Relaxed structures from a DFT study of CF4 adsorbed on Rh(111)

They can include metastable forms and reference structures, such as a clean host or a free molecule. Learned potentials proposed many of the starting structures, and made any amorphous part.

A slab (CF4Rh64), relaxed in rev-vdW-DF2 with the first 32 atoms held:
69
Lattice="10.7803 0 0 -5.3901 9.336 0 0 0 25" pbc="T T F"
Rh 0 1.556 6
Rh 2.695 1.556 6
Rh 5.39 1.556 6
Rh 8.085 1.556 6
Rh -1.347 3.89 6
Rh 1.347 3.89 6
Rh 4.043 3.89 6
Rh 6.738 3.89 6
Rh -2.695 6.224 6
Rh 0 6.224 6
Rh 2.695 6.224 6
Rh 5.39 6.224 6
Rh -4.043 8.558 6
Rh -1.348 8.558 6
Rh 1.348 8.558 6
Rh 4.043 8.558 6
Rh 1.347 0.778 8.2
Rh 4.043 0.778 8.2
Rh 6.738 0.778 8.2
Rh 9.433 0.778 8.2
Rh 0 3.112 8.2
Rh 2.695 3.112 8.2
Rh 5.39 3.112 8.2
Rh 8.085 3.112 8.2
Rh -1.347 5.446 8.2
Rh 1.347 5.446 8.2
Rh 4.043 5.446 8.2
Rh 6.738 5.446 8.2
Rh -2.695 7.78 8.2
Rh 0 7.78 8.2
Rh 2.695 7.78 8.2
Rh 5.39 7.78 8.2
Rh 2.69 0.004 10.366
Rh 5.384 0.003 10.367
Rh 8.079 0.003 10.366
Rh 10.775 0.004 10.366
Rh 1.342 2.337 10.367
Rh 4.037 2.337 10.367
Rh 6.732 2.337 10.367
Rh 9.427 2.337 10.367
Rh -0.006 4.671 10.367
Rh 2.689 4.671 10.367
Rh 5.384 4.671 10.366
Rh 8.079 4.671 10.367
Rh -1.353 7.006 10.367
Rh 1.342 7.005 10.367
Rh 4.037 7.005 10.367
Rh 6.732 7.006 10.366
Rh -0.008 1.561 12.533
Rh 2.687 1.561 12.533
Rh 5.383 1.561 12.533
Rh 8.078 1.561 12.533
Rh -1.355 3.895 12.533
Rh 1.34 3.895 12.533
Rh 4.035 3.894 12.533
Rh 6.73 3.894 12.533
Rh -2.702 6.229 12.533
Rh -0.008 6.229 12.533
Rh 2.687 6.228 12.532
Rh 5.384 6.228 12.531
Rh -4.05 8.563 12.532
Rh -1.355 8.562 12.533
Rh 1.34 8.563 12.533
Rh 4.035 8.564 12.531
F 5.272 6.368 15.926
F 4.307 8.326 15.949
F 3.095 6.512 16.012
C 4.242 7.072 16.408
F 4.296 7.082 17.741

A slab (CF4Rh64), relaxed in rev-vdW-DF2 with the first 32 atoms held:
69
Lattice="10.7803 0 0 -5.3901 9.336 0 0 0 25" pbc="T T F"
Rh 0 1.556 6
Rh 2.695 1.556 6
Rh 5.39 1.556 6
Rh 8.085 1.556 6
Rh -1.347 3.89 6
Rh 1.347 3.89 6
Rh 4.043 3.89 6
Rh 6.738 3.89 6
Rh -2.695 6.224 6
Rh 0 6.224 6
Rh 2.695 6.224 6
Rh 5.39 6.224 6
Rh -4.043 8.558 6
Rh -1.348 8.558 6
Rh 1.348 8.558 6
Rh 4.043 8.558 6
Rh 1.347 0.778 8.2
Rh 4.043 0.778 8.2
Rh 6.738 0.778 8.2
Rh 9.433 0.778 8.2
Rh 0 3.112 8.2
Rh 2.695 3.112 8.2
Rh 5.39 3.112 8.2
Rh 8.085 3.112 8.2
Rh -1.347 5.446 8.2
Rh 1.347 5.446 8.2
Rh 4.043 5.446 8.2
Rh 6.738 5.446 8.2
Rh -2.695 7.78 8.2
Rh 0 7.78 8.2
Rh 2.695 7.78 8.2
Rh 5.39 7.78 8.2
Rh 2.689 0.004 10.367
Rh 5.384 0.003 10.367
Rh 8.079 0.003 10.367
Rh 10.774 0.004 10.367
Rh 1.342 2.337 10.367
Rh 4.037 2.337 10.367
Rh 6.732 2.337 10.366
Rh 9.427 2.337 10.367
Rh -0.006 4.671 10.367
Rh 2.689 4.671 10.367
Rh 5.384 4.671 10.367
Rh 8.079 4.671 10.367
Rh -1.353 7.006 10.366
Rh 1.342 7.006 10.367
Rh 4.037 7.006 10.366
Rh 6.732 7.005 10.367
Rh -0.008 1.56 12.533
Rh 2.687 1.561 12.533
Rh 5.382 1.561 12.533
Rh 8.077 1.561 12.533
Rh -1.355 3.894 12.532
Rh 1.34 3.895 12.533
Rh 4.034 3.894 12.533
Rh 6.73 3.894 12.532
Rh -2.702 6.229 12.531
Rh -0.008 6.229 12.533
Rh 2.687 6.228 12.533
Rh 5.381 6.229 12.532
Rh -4.051 8.563 12.533
Rh -1.356 8.563 12.533
Rh 1.34 8.563 12.533
Rh 4.035 8.563 12.533
F 6.733 4.198 15.962
F -2.939 6.079 15.955
F 5.658 6.099 15.967
C 6.747 5.459 16.407
F 6.754 5.46 17.741

A slab (CF4Rh64), relaxed in rev-vdW-DF2 with the first 32 atoms held:
69
Lattice="10.7803 0 0 -5.3901 9.336 0 0 0 25" pbc="T T F"
Rh 0 1.556 6
Rh 2.695 1.556 6
Rh 5.39 1.556 6
Rh 8.085 1.556 6
Rh -1.347 3.89 6
Rh 1.347 3.89 6
Rh 4.043 3.89 6
Rh 6.738 3.89 6
Rh -2.695 6.224 6
Rh 0 6.224 6
Rh 2.695 6.224 6
Rh 5.39 6.224 6
Rh -4.043 8.558 6
Rh -1.348 8.558 6
Rh 1.348 8.558 6
Rh 4.043 8.558 6
Rh 1.347 0.778 8.2
Rh 4.043 0.778 8.2
Rh 6.738 0.778 8.2
Rh 9.433 0.778 8.2
Rh 0 3.112 8.2
Rh 2.695 3.112 8.2
Rh 5.39 3.112 8.2
Rh 8.085 3.112 8.2
Rh -1.347 5.446 8.2
Rh 1.347 5.446 8.2
Rh 4.043 5.446 8.2
Rh 6.738 5.446 8.2
Rh -2.695 7.78 8.2
Rh 0 7.78 8.2
Rh 2.695 7.78 8.2
Rh 5.39 7.78 8.2
Rh 2.689 0.004 10.367
Rh 5.384 0.003 10.367
Rh 8.079 0.003 10.366
Rh 10.775 0.004 10.366
Rh 1.342 2.337 10.367
Rh 4.037 2.337 10.367
Rh 6.732 2.337 10.367
Rh 9.427 2.337 10.367
Rh -0.006 4.671 10.367
Rh 2.689 4.671 10.366
Rh 5.384 4.671 10.366
Rh 8.079 4.671 10.367
Rh -1.353 7.005 10.367
Rh 1.342 7.005 10.366
Rh 4.037 7.005 10.367
Rh 6.732 7.005 10.367
Rh -0.008 1.561 12.533
Rh 2.687 1.561 12.533
Rh 5.382 1.561 12.533
Rh 8.077 1.561 12.533
Rh -1.355 3.894 12.533
Rh 1.34 3.894 12.533
Rh 4.035 3.894 12.533
Rh 6.73 3.894 12.533
Rh -2.703 6.229 12.533
Rh -0.008 6.229 12.533
Rh 2.686 6.228 12.532
Rh 5.383 6.228 12.532
Rh -4.05 8.563 12.533
Rh -1.355 8.562 12.533
Rh 1.34 8.563 12.532
Rh 4.035 8.564 12.532
F 5.027 6.354 15.978
F 2.848 6.494 15.959
F 4.059 8.311 15.954
C 3.974 7.056 16.409
F 3.963 7.068 17.743

A slab (CF4Rh64), relaxed in rev-vdW-DF2 with the first 32 atoms held:
69
Lattice="10.7803 0 0 -5.3901 9.336 0 0 0 25" pbc="T T F"
Rh 0 1.556 6
Rh 2.695 1.556 6
Rh 5.39 1.556 6
Rh 8.085 1.556 6
Rh -1.347 3.89 6
Rh 1.347 3.89 6
Rh 4.043 3.89 6
Rh 6.738 3.89 6
Rh -2.695 6.224 6
Rh 0 6.224 6
Rh 2.695 6.224 6
Rh 5.39 6.224 6
Rh -4.043 8.558 6
Rh -1.348 8.558 6
Rh 1.348 8.558 6
Rh 4.043 8.558 6
Rh 1.347 0.778 8.2
Rh 4.043 0.778 8.2
Rh 6.738 0.778 8.2
Rh 9.433 0.778 8.2
Rh 0 3.112 8.2
Rh 2.695 3.112 8.2
Rh 5.39 3.112 8.2
Rh 8.085 3.112 8.2
Rh -1.347 5.446 8.2
Rh 1.347 5.446 8.2
Rh 4.043 5.446 8.2
Rh 6.738 5.446 8.2
Rh -2.695 7.78 8.2
Rh 0 7.78 8.2
Rh 2.695 7.78 8.2
Rh 5.39 7.78 8.2
Rh 2.689 0.004 10.366
Rh 5.385 0.004 10.367
Rh 8.079 0.004 10.367
Rh 10.774 0.004 10.366
Rh 1.342 2.337 10.367
Rh 4.037 2.337 10.367
Rh 6.732 2.337 10.367
Rh 9.427 2.337 10.367
Rh -0.006 4.671 10.367
Rh 2.689 4.671 10.367
Rh 5.384 4.671 10.366
Rh 8.079 4.671 10.367
Rh -1.353 7.006 10.367
Rh 1.342 7.006 10.367
Rh 4.037 7.005 10.366
Rh 6.732 7.005 10.367
Rh -0.008 1.561 12.533
Rh 2.687 1.561 12.533
Rh 5.382 1.561 12.533
Rh 8.077 1.561 12.533
Rh -1.355 3.894 12.533
Rh 1.34 3.895 12.533
Rh 4.035 3.894 12.533
Rh 6.73 3.894 12.533
Rh -2.702 6.228 12.532
Rh -0.008 6.229 12.533
Rh 2.687 6.229 12.533
Rh 5.381 6.228 12.532
Rh -4.051 8.564 12.532
Rh -1.355 8.563 12.532
Rh 1.34 8.562 12.533
Rh 4.035 8.563 12.532
F -3.002 6.415 15.96
F 5.595 6.423 15.975
F -4.087 8.309 15.963
C 6.692 7.05 16.412
F 6.701 7.053 17.746

A slab (CF4Rh64), relaxed in rev-vdW-DF2 with the first 32 atoms held:
69
Lattice="10.7803 0 0 -5.3901 9.336 0 0 0 25" pbc="T T F"
Rh 0 1.556 6
Rh 2.695 1.556 6
Rh 5.39 1.556 6
Rh 8.085 1.556 6
Rh -1.347 3.89 6
Rh 1.347 3.89 6
Rh 4.043 3.89 6
Rh 6.738 3.89 6
Rh -2.695 6.224 6
Rh 0 6.224 6
Rh 2.695 6.224 6
Rh 5.39 6.224 6
Rh -4.043 8.558 6
Rh -1.348 8.558 6
Rh 1.348 8.558 6
Rh 4.043 8.558 6
Rh 1.347 0.778 8.2
Rh 4.043 0.778 8.2
Rh 6.738 0.778 8.2
Rh 9.433 0.778 8.2
Rh 0 3.112 8.2
Rh 2.695 3.112 8.2
Rh 5.39 3.112 8.2
Rh 8.085 3.112 8.2
Rh -1.347 5.446 8.2
Rh 1.347 5.446 8.2
Rh 4.043 5.446 8.2
Rh 6.738 5.446 8.2
Rh -2.695 7.78 8.2
Rh 0 7.78 8.2
Rh 2.695 7.78 8.2
Rh 5.39 7.78 8.2
Rh 2.689 0.003 10.367
Rh 5.384 0.003 10.366
Rh 8.079 0.003 10.367
Rh 10.775 0.003 10.367
Rh 1.342 2.337 10.367
Rh 4.037 2.337 10.366
Rh 6.732 2.337 10.367
Rh 9.427 2.337 10.366
Rh -0.006 4.671 10.367
Rh 2.689 4.671 10.367
Rh 5.384 4.671 10.367
Rh 8.079 4.671 10.367
Rh -1.353 7.005 10.367
Rh 1.342 7.005 10.366
Rh 4.037 7.005 10.367
Rh 6.732 7.005 10.367
Rh -0.008 1.56 12.533
Rh 2.687 1.56 12.533
Rh 5.382 1.561 12.532
Rh 8.078 1.561 12.532
Rh -1.356 3.894 12.533
Rh 1.34 3.894 12.533
Rh 4.035 3.894 12.533
Rh 6.73 3.895 12.533
Rh -2.703 6.228 12.533
Rh -0.008 6.228 12.533
Rh 2.687 6.228 12.533
Rh 5.382 6.228 12.533
Rh -4.05 8.562 12.533
Rh -1.356 8.562 12.532
Rh 1.34 8.561 12.531
Rh 4.035 8.562 12.532
F 1.385 8.629 15.927
F 5.598 1.131 15.987
F 7.778 1.23 16.007
C 6.714 0.535 16.419
F 6.704 0.485 17.752
